Relaxed structures: PdRuF6

Biaxial strain was applied to PdRuF6 in the (0001) plane. Positive strain is tensile. The atoms and the rest of the lattice relaxed, so that the only stress is the imposed one.

PdRuF6 (R-3), -1% biaxial strain in the (0001) plane, spin-polarized, relaxed in r2SCAN:
{"group": "R-3", "cell": {"a": 4.98, "c": 14.315}, "sites": [["F", "18f", 0.0103, 0.3178, 0.421], ["Pd", "3a", 0, 0, 0], ["Ru", "3b", 0, 0, 0.5]]}

PdRuF6 (R-3), -1% biaxial strain in the (0001) plane, spin-polarized, relaxed in PBEsol:
{"group": "R-3", "cell": {"a": 4.973, "c": 14.199}, "sites": [["F", "18f", 0.0069, 0.3165, 0.4208], ["Pd", "3a", 0, 0, 0], ["Ru", "3b", 0, 0, 0.5]]}

PdRuF6 (R-3), -0.5% biaxial strain in the (0001) plane, spin-polarized, relaxed in r2SCAN:
{"group": "R-3", "cell": {"a": 5.005, "c": 14.25}, "sites": [["F", "18f", 0.009, 0.3161, 0.4209], ["Pd", "3a", 0, 0, 0], ["Ru", "3b", 0, 0, 0.5]]}

PdRuF6 (R-3), -0.5% biaxial strain in the (0001) plane, spin-polarized, relaxed in PBEsol:
{"group": "R-3", "cell": {"a": 4.998, "c": 14.139}, "sites": [["F", "18f", 0.0056, 0.3148, 0.4207], ["Pd", "3a", 0, 0, 0], ["Ru", "3b", 0, 0, 0.5]]}

PdRuF6 (R-3), +0.5% biaxial strain in the (0001) plane, spin-polarized, relaxed in r2SCAN:
{"group": "R-3", "cell": {"a": 5.056, "c": 14.121}, "sites": [["F", "18f", 0.0062, 0.6935, 0.4206], ["Pd", "3a", 0, 0, 0], ["Ru", "3b", 0, 0, 0.5]]}

PdRuF6 (R-3), +0.5% biaxial strain in the (0001) plane, spin-polarized, relaxed in PBEsol:
{"group": "R-3", "cell": {"a": 5.048, "c": 14.021}, "sites": [["F", "18f", 0.0027, 0.6915, 0.4205], ["Pd", "3a", 0, 0, 0], ["Ru", "3b", 0, 0, 0.5]]}

PdRuF6 (R-3), +1% biaxial strain in the (0001) plane, spin-polarized, relaxed in r2SCAN:
{"group": "R-3", "cell": {"a": 5.081, "c": 14.059}, "sites": [["F", "18f", 0.0047, 0.311, 0.4205], ["Pd", "3a", 0, 0, 0], ["Ru", "3b", 0, 0, 0.5]]}

PdRuF6 (R-3), +1% biaxial strain in the (0001) plane, spin-polarized, relaxed in PBEsol:
{"group": "R-3", "cell": {"a": 5.073, "c": 13.963}, "sites": [["F", "18f", 0.0012, 0.3093, 0.4204], ["Pd", "3a", 0, 0, 0], ["Ru", "3b", 0, 0, 0.5]]}

PdRuF6 (R-3), +1% biaxial strain in the (0001) plane, other dimensions held, spin-polarized, relaxed in r2SCAN (doubtful: two programs disagree under PBEsol):
{"group": "R-3", "cell": {"a": 5.081, "c": 14.185}, "sites": [["F", "18f", 0.0025, 0.3093, 0.4208], ["Pd", "3a", 0, 0, 0], ["Ru", "3b", 0, 0, 0.5]]}

PdRuF6 (R-3), +1% biaxial strain in the (0001) plane, other dimensions held, spin-polarized, relaxed in PBEsol (doubtful: two programs disagree under PBEsol):
{"group": "R-3", "cell": {"a": 5.073, "c": 14.078}, "sites": [["F", "18f", 0.0006, 0.6922, 0.5793], ["Pd", "3a", 0, 0, 0], ["Ru", "3b", 0, 0, 0.5]]}
